Relaxed surfaces of MnTaWFeBa2Sr2O12 (P-4)

Miller indices refer to the conventional cell with roughly a = 5.7 Å, c = 8.1 Å. A slab's termination, or an adsorbate's site, needn't be the most stable one. Unless it was free, the lattice is the bulk crystal's, which may come from another functional.

A (001) slab (4 Ba, 2 Fe, 2 Mn, 24 O, 4 Sr, 2 Ta and 2 W atoms), relaxed in r2SCAN with the first 20 atoms held:
40
Lattice="5.7018 0 0 0 5.7018 0 0 0 30.0825" pbc="T T F"
Ta 0 0 12.028
O 4.235 1.36 12.003
Fe 2.851 2.851 12.028
O 1.467 4.342 12.003
O 1.36 1.467 12.053
O 4.342 4.235 12.053
O 0 0 14
Ba 2.851 0 14.04
Sr 0 2.851 13.978
O 2.851 2.851 14.113
O 4.376 1.7 15.97
O 1.326 4.002 15.97
Mn 0 0 16.063
W 2.851 2.851 16.063
O 1.7 1.326 16.156
O 4.002 4.376 16.156
O 2.851 2.851 18.013
O 0 0 18.126
Sr 2.851 0 18.148
Ba 0 2.851 18.085
Mn 0 0 7.955
O 1.543 1.508 7.989
O 4.171 1.526 7.968
O 1.531 4.176 7.968
O 4.159 4.194 7.989
W 2.851 2.851 8.165
Sr 2.851 0 9.873
O 0 0 10.049
Ba 0 2.851 9.95
O 2.851 2.851 9.995
Ta 0 0 20.118
O 1.385 1.429 20.133
O 4.27 1.384 20.12
O 1.432 4.318 20.12
O 4.317 4.273 20.133
Fe 2.851 2.851 20.254
Sr 0 2.851 21.81
O 0 0 22.103
Ba 2.851 0 22.1
O 2.851 2.851 22.162

A (101) slab (6 Ba, 3 Fe, 3 Mn, 36 O, 6 Sr, 3 Ta and 3 W atoms), relaxed in r2SCAN with the first 22 atoms held:
60
Lattice="5.7018 0 0 0 9.8807 0 0 0 29.77" pbc="T T F"
Fe 2.851 1.65 12.557
Mn 0 6.59 12.557
O 4.002 5.749 13.585
O 1.36 0.831 13.672
Ba 0 3.294 13.718
Ba 2.851 8.242 13.724
O 0 8.275 13.747
O 4.235 0.81 13.789
O 2.851 3.353 13.76
O 1.326 5.685 13.999
Ta 0 0.005 14.885
W 2.851 4.945 14.885
O 4.376 4.357 15.879
O 0 1.615 16.023
Sr 2.851 1.597 16.01
O 2.851 6.538 16.01
O 1.467 9.122 16.01
O 1.7 3.989 16.077
Sr 0 6.648 16.088
O 4.342 9.018 16.068
Mn 0 3.3 17.213
Fe 2.851 8.24 17.213
Mn 5.578 9.793 8.354
O 3.862 9.185 8.833
Ba 5.695 6.377 9.014
Ba 2.817 1.844 9.133
O 0.023 1.621 9.163
O 1.336 4.129 9.196
O 2.929 6.683 9.203
O 4.241 4.057 9.281
O 1.23 8.844 9.254
Ta 5.687 3.326 10.218
W 2.85 8.199 10.187
Sr 2.821 4.881 11.228
O 4.422 7.744 11.162
O 2.759 9.871 11.313
O 1.471 2.514 11.436
O 5.677 4.952 11.434
O 1.677 7.34 11.444
Sr 0.048 0.102 11.53
O 4.339 2.364 11.482
O 4.186 2.527 18.314
Ba 2.895 4.915 18.252
O 2.969 0.018 18.394
O 1.487 2.336 18.408
O 0.134 4.871 18.358
O 4.249 7.23 18.406
O 1.367 7.454 18.356
Ba 0.009 9.861 18.418
W 2.854 1.593 19.591
Ta 0.047 6.61 19.63
Sr 0.044 3.117 20.409
O 4.34 1.099 20.522
Sr 2.913 8.354 20.521
O 1.646 0.67 20.571
O 5.387 8.114 20.611
O 2.613 3.207 20.675
O 1.693 6.138 20.698
O 4.699 5.364 20.793
Fe 2.969 4.942 21.267

A (100) slab (4 Ba, 2 Fe, 2 Mn, 24 O, 4 Sr, 2 Ta and 2 W atoms), relaxed in r2SCAN with the first 16 atoms held:
40
Lattice="5.7018 0 0 0 8.0695 0 0 0 27.345" pbc="T T F"
Mn 0 0 12.276
Ba 2.851 2.022 12.276
O 0 2.063 12.276
Ta 0 4.035 12.276
O 0 6.007 12.276
Sr 2.851 5.985 12.276
O 1.467 4.06 13.636
O 4.002 7.976 13.602
O 4.342 4.01 13.743
O 1.326 0.093 13.976
W 2.851 0 15.127
O 2.851 1.95 15.127
Sr 0 2.085 15.127
Fe 2.851 4.035 15.127
Ba 0 6.047 15.127
O 2.851 6.12 15.127
O 4.133 7.989 8.035
O 1.309 0.108 8.368
W 2.875 8.007 9.257
O 2.914 1.975 9.443
Ba 5.688 6.133 9.4
O 2.745 6.126 9.527
Sr 5.688 1.753 9.619
Fe 2.81 3.85 9.713
O 1.144 3.969 10.626
O 4.163 0.015 10.756
O 4.236 4.128 10.914
O 1.354 0.008 11.026
O 4.42 0.099 16.208
O 1.383 4.037 16.402
O 4.245 4.022 16.483
O 1.794 7.986 16.711
Mn 0.038 0.008 17.757
O 0.039 1.986 17.869
Sr 2.87 5.717 17.918
O 5.607 6.119 17.864
Ba 2.862 2.169 18.134
Ta 5.695 4.057 18.095
O 1.498 4.126 19.14
O 4.259 4.053 19.219

A (112) slab (8 Ba, 4 Fe, 4 Mn, 48 O, 8 Sr, 4 Ta and 4 W atoms), relaxed in r2SCAN with the first 32 atoms held:
80
Lattice="8.0636 0 0 0 11.4078 0 0 0 27.1834" pbc="T T F"
O 5.924 0.13 11.895
Mn 0 0.008 12.148
W 4.032 0.008 12.148
Fe 0 5.712 12.148
Ta 4.032 5.712 12.148
O 6.03 5.748 12.076
Sr 2.016 8.517 12.1
Ba 6.048 8.561 12.144
Sr 2.016 2.908 12.196
Ba 6.048 2.864 12.151
O 2.033 5.641 12.184
O 2.139 11.163 12.269
O 4.032 1.388 13.526
O 4.032 7.107 13.542
O 0 1.468 13.606
O 4.108 4.317 13.579
O 7.988 4.293 13.604
O 0 7.187 13.622
O 4.297 10.145 13.552
O 7.799 9.97 13.727
O 1.892 8.688 14.747
O 1.999 2.898 14.928
Ba 2.016 0.014 15.003
Sr 6.048 0.058 15.048
O 6.065 2.791 15.036
Ta 0 2.862 15
Fe 4.032 2.862 15
Ba 2.016 5.711 14.996
Sr 6.048 5.667 14.952
W 0 8.566 15
Mn 4.032 8.566 15
O 6.171 8.313 15.121
O 8.036 1.454 8.083
O 7.865 4.251 8.112
O 8.02 7.082 8.089
O 8.004 10.07 8.146
W 8.061 2.849 9.184
O 1.96 2.932 9.249
Ba 1.895 5.722 9.238
Ta -0.001 8.545 9.171
Ba 1.9 11.393 9.228
O 6.052 2.674 9.429
O 5.993 8.548 9.405
O 2.06 8.607 9.37
Sr 6.363 11.393 9.385
Mn 4.029 2.832 9.49
Sr 6.323 5.762 9.462
Fe 4.044 8.581 9.542
O 8.053 4.252 10.748
O 4.043 4.373 10.702
O 3.957 7.059 10.724
O 4.04 10.185 10.688
O 0.156 1.467 10.783
O 0.06 7.187 10.816
O 3.753 1.439 10.885
O 0.013 10.045 10.887
O 3.98 1.395 16.337
O 7.997 4.31 16.336
O 4.044 9.904 16.269
O 4.052 4.311 16.406
O 3.885 7.147 16.376
O 0.252 7.3 16.441
O 8.054 9.858 16.405
O 0.115 1.664 16.557
Fe 0.017 0.024 17.587
O 6.085 0.047 17.689
Sr 2.3 2.862 17.703
Mn 0 5.745 17.656
O 5.992 5.822 17.727
Sr 2.312 8.636 17.749
O 2.038 5.565 17.835
O 1.972 11.321 17.764
Ba 5.948 2.863 17.885
Ba 5.924 8.588 17.91
Ta 4.012 0.047 17.979
W 3.995 5.715 17.97
O 3.921 7.127 19.046
O 4.042 9.929 19.008
O 3.957 1.509 19.059
O 4.098 4.346 19.089

A (111) slab (6 Ba, 3 Fe, 3 Mn, 36 O, 6 Sr, 3 Ta and 3 W atoms), relaxed in r2SCAN with the first 23 atoms held:
60
Lattice="8.0636 0 0 4.0318 9.0207 0 0 0 27.4325" pbc="T T F"
O 4.032 0.043 11.507
O 6.03 1.819 12.309
O 4.297 6.456 12.319
O 2.033 1.751 12.445
Ta 4.032 1.807 12.388
Fe 8.064 1.807 12.388
O 7.799 6.346 12.54
O 4.032 3.571 13.269
O 8.064 3.672 13.32
Ba 10.079 8.127 13.292
Sr 6.048 8.183 13.32
O 9.956 5.452 13.913
O 4.108 0.937 14.187
O 7.988 0.921 14.218
Mn 4.032 5.417 14.191
W 8.064 5.417 14.191
O 6.171 5.215 14.387
Ba 2.016 2.707 15.091
Sr 6.048 2.651 15.063
O 8.064 7.161 15.063
O 4.032 7.262 15.113
O 1.999 0.017 15.915
O 8.328 4.654 15.926
O 8.033 2.037 8.067
O 2.051 3.693 8.819
O 6.029 3.644 8.874
Ta 8.136 3.653 8.941
Fe 4.098 3.818 9.006
O 3.864 8.284 9.024
Ba 1.939 0.913 9.542
Sr 6.301 1.05 9.773
O 8.098 5.479 9.771
O 3.998 5.55 9.819
W 4.048 7.27 10.5
O 5.979 7.409 10.486
O 3.983 2.613 10.555
O 8.153 2.832 10.636
Mn 8.063 7.201 10.674
O 10.162 7.218 10.799
Sr 10.129 4.626 11.424
O 8.059 0.065 11.488
Ba 6.025 4.596 11.495
Ta 4.036 9 15.997
Fe 8.097 9.016 16.023
O 10.113 8.926 16.054
O 3.859 4.474 16.15
O 4.088 1.855 16.801
Sr 10.237 6.322 16.826
O 7.991 1.788 16.871
Ba 6.042 6.389 17.017
Mn 8.067 3.589 17.637
O 6.001 3.672 17.778
O 8.007 8.209 17.811
O 4.149 8.281 17.795
O 2.008 3.492 17.889
W 4.014 3.68 17.948
Sr 2.201 0.953 18.301
Ba 5.916 0.83 18.558
O 3.927 5.305 18.667
O 4.01 2.466 19.335

A (120) slab (10 Ba, 5 Fe, 5 Mn, 60 O, 10 Sr, 5 Ta and 5 W atoms), relaxed in r2SCAN with the first 37 atoms held:
100
Lattice="8.0695 0 0 0 12.7497 0 0 0 28.5238" pbc="T T F"
O 0.093 3.154 11.982
W 0 1.275 12.329
O 1.95 1.275 12.329
Fe 4.035 1.275 12.329
O 6.12 1.275 12.329
Ba 2.022 7.65 12.329
Sr 5.985 7.65 12.329
O 0.093 12.146 12.676
O 4.01 5.66 12.974
O 7.976 6.028 13
O 4.06 12.12 13.044
Sr 2.085 3.825 13.604
Ba 6.047 3.825 13.604
Mn 0 10.2 13.604
O 2.063 10.2 13.604
Ta 4.035 10.2 13.604
O 6.007 10.2 13.604
O 7.976 1.622 14.208
O 4.01 1.99 14.234
O 4.06 8.28 14.164
O 0.093 8.254 14.532
Ba 2.022 0 14.879
Sr 5.985 0 14.879
W 0 6.375 14.879
O 1.95 6.375 14.879
Fe 4.035 6.375 14.879
O 6.12 6.375 14.879
O 0.093 4.496 15.226
O 4.01 10.76 15.524
O 7.976 11.128 15.55
O 4.06 4.47 15.594
Mn 0 2.55 16.154
O 2.063 2.55 16.154
Ta 4.035 2.55 16.154
O 6.007 2.55 16.154
Sr 2.085 8.925 16.154
Ba 6.047 8.925 16.154
O 4.103 1.794 8.144
O 0.073 7.996 8.092
O 2.025 -0.001 8.54
O 6.024 12.706 8.544
Mn 8.057 12.567 8.595
Ta 4.02 0.014 8.671
Ba 6.137 6.31 8.655
Sr 1.865 6.383 8.941
O 3.892 4.73 9.14
O 3.992 10.752 9.09
O 0.075 10.698 9.329
O 8.043 4.476 9.366
Ba 2.011 2.598 9.641
W 8.047 8.889 9.698
Sr 5.942 2.467 9.791
O 1.961 8.775 9.831
O 6.131 8.805 9.761
Fe 3.986 9.044 9.878
O 7.983 0.939 10.41
O 4.064 7.055 10.408
O 4.004 0.435 10.49
O 8.038 7.01 10.464
Ta 4.017 5.082 11.024
Sr 2.014 11.367 11.023
Ba 6.079 11.396 11.039
O 5.99 5.078 11.077
Mn 8.03 5.096 11.102
O 2.034 5.112 11.17
O 4.047 3.149 11.505
O 8.034 9.356 11.63
O 4.026 9.642 11.7
O 4.05 0.628 16.671
O 4.049 7.064 16.748
O 7.985 6.704 16.768
O 0.041 0.66 17.16
Ba 2.077 5.213 17.428
Sr 5.896 5.252 17.413
O 1.909 11.536 17.438
Fe 3.999 11.523 17.44
O 6.104 11.518 17.388
W 8.05 11.499 17.452
O 0.061 9.63 17.859
O 7.959 3.599 17.957
O 4.014 9.611 17.965
O 4.038 2.992 18.11
O 2.063 7.803 18.633
Sr 2.007 1.318 18.692
Mn 0 7.523 18.695
O 6.042 7.839 18.669
Ba 5.999 1.198 18.856
Ta 4.038 7.727 18.857
O 4.122 5.848 19.238
O 7.911 11.786 19.327
O 3.991 12.111 19.302
Sr 5.856 10.228 19.612
W 7.977 3.849 19.742
O 0.105 5.697 19.747
Fe 3.84 4.06 19.752
O 1.972 3.755 19.852
O 6.132 3.842 19.943
Ba 2.113 10.278 19.874
O 0.082 2.112 20.311
O 4.075 8.687 20.459

A (110) slab (6 Ba, 3 Fe, 3 Mn, 36 O, 6 Sr, 3 Ta and 3 W atoms), relaxed in r2SCAN with the first 20 atoms held:
60
Lattice="8.0636 0 0 0 8.0695 0 0 0 26.2679" pbc="T T F"
O 5.924 7.976 11.932
O 1.999 4.01 12.121
Mn 0 0 12.197
W 4.032 0 12.197
O 4.032 1.95 12.197
O 0 2.063 12.197
Ta 0 4.035 12.197
Fe 4.032 4.035 12.197
O 0 6.007 12.197
O 4.032 6.12 12.197
O 6.065 4.01 12.273
O 2.139 7.976 12.461
O 4.297 0.093 14.089
Ba 2.016 2.022 14.213
Sr 6.048 2.085 14.213
O 0.076 4.06 14.195
O 3.956 4.06 14.23
Sr 2.016 5.985 14.213
Ba 6.048 6.047 14.213
O 7.799 0.093 14.336
O 1.811 7.998 7.81
Mn 3.993 0.019 8.076
O 0.027 1.913 8.154
O 3.973 2.107 8.174
O 2.022 4.047 8.246
O 6.018 4.054 8.168
O 4.051 5.997 8.212
O 6.226 8.043 8.226
W 0.052 0.061 8.308
Ta 4.043 4.052 8.277
Fe 0 4.166 8.283
O 8.019 6.138 8.302
Sr 2.047 2.129 10.034
Sr 6.015 6.061 9.978
O 0.269 0.109 10.11
Ba 6.025 2.025 10.09
Ba 2.041 6.054 10.126
O 4.075 4.041 10.163
O 8.009 4.021 10.198
O 3.79 0.084 10.291
O 1.896 8.038 16.022
O 6.013 4.025 16.146
O 4.069 2.047 16.228
Ta 4.026 4.029 16.228
O 4.005 6.021 16.22
O 0.036 6.143 16.225
W 8.055 8.065 16.231
O 8.04 1.938 16.267
Fe 0.012 4.012 16.319
O 2.055 3.984 16.334
Mn 4.05 8.068 16.297
O 6.164 7.975 16.484
Sr 2.08 1.899 17.931
Sr 6.087 5.885 17.934
O 0.21 0.069 18.157
Ba 6.036 2.029 18.203
O 4.156 4.078 18.211
O 7.91 4.127 18.242
Ba 2.063 6.064 18.196
O 3.805 0.089 18.257
